Relaxed crystal structures

Ni2AlSi3 (C2221), relaxed in r2SCAN:
{"group": "C222_1", "cell": {"a": 5.464, "b": 10.385, "c": 5.462}, "sites": [["Ni", "4b", 0, 0.1344, 0.25], ["Ni", "4b", 0, 0.3659, 0.25], ["Al", "4a", 0.247, 0, 0], ["Si", "4a", 0.7449, 0, 0], ["Si", "8c", 0.1544, 0.2508, 0.9053]]}

Pt4Al5Si3 (P-43m), relaxed in r2SCAN:
{"group": "P-43m", "cell": {"a": 5.824}, "sites": [["Pt", "4e", 0.2535, 0.2535, 0.2535], ["Al", "1a", 0, 0, 0], ["Al", "1b", 0.5, 0.5, 0.5], ["Al", "3d", 0.5, 0, 0], ["Si", "3c", 0, 0.5, 0.5]]}

Pt4Al5Si3 (P-43m), relaxed in PBEsol:
{"group": "P-43m", "cell": {"a": 5.816}, "sites": [["Pt", "4e", 0.2537, 0.2537, 0.2537], ["Al", "1a", 0, 0, 0], ["Al", "1b", 0.5, 0.5, 0.5], ["Al", "3d", 0.5, 0, 0], ["Si", "3c", 0, 0.5, 0.5]]}

Pt4Al5Si3 (P-42m), relaxed in PBEsol:
{"group": "P-42m", "cell": {"a": 5.84, "c": 5.789}, "sites": [["Pt", "4n", 0.2452, 0.2452, 0.2355], ["Si", "1a", 0, 0, 0], ["Si", "2e", 0.5, 0, 0], ["Al", "1d", 0.5, 0.5, 0], ["Al", "1b", 0.5, 0.5, 0.5], ["Al", "1c", 0, 0, 0.5], ["Al", "2f", 0.5, 0, 0.5]]}

Pt4Al4Si3 (P-43m), relaxed in r2SCAN:
{"group": "P-43m", "cell": {"a": 5.793}, "sites": [["Pt", "4e", 0.2596, 0.2596, 0.2596], ["Al", "1b", 0.5, 0.5, 0.5], ["Al", "3d", 0.5, 0, 0], ["Si", "3c", 0, 0.5, 0.5]]}

Pd4Al5Si3 (P-43m), relaxed in PBEsol:
{"group": "P-43m", "cell": {"a": 5.8}, "sites": [["Pd", "4e", 0.2533, 0.2533, 0.2533], ["Al", "1a", 0, 0, 0], ["Al", "1b", 0.5, 0.5, 0.5], ["Al", "3d", 0.5, 0, 0], ["Si", "3c", 0, 0.5, 0.5]]}

Rh2AlSi (Fm-3m), relaxed in r2SCAN:
{"group": "Fm-3m", "cell": {"a": 5.921}, "sites": [["Rh", "8c", 0.25, 0.25, 0.25], ["Al", "4a", 0, 0, 0], ["Si", "4b", 0.5, 0.5, 0.5]]}

Pt4Al5Si3 (I-42m), relaxed in r2SCAN:
{"group": "I-42m", "cell": {"a": 5.824, "c": 11.655}, "sites": [["Pt", "8i", 0.2544, 0.2544, 0.1267], ["Al", "2a", 0, 0, 0], ["Al", "4c", 0, 0.5, 0], ["Al", "4e", 0, 0, 0.2464], ["Si", "2b", 0, 0, 0.5], ["Si", "4d", 0, 0.5, 0.25]]}
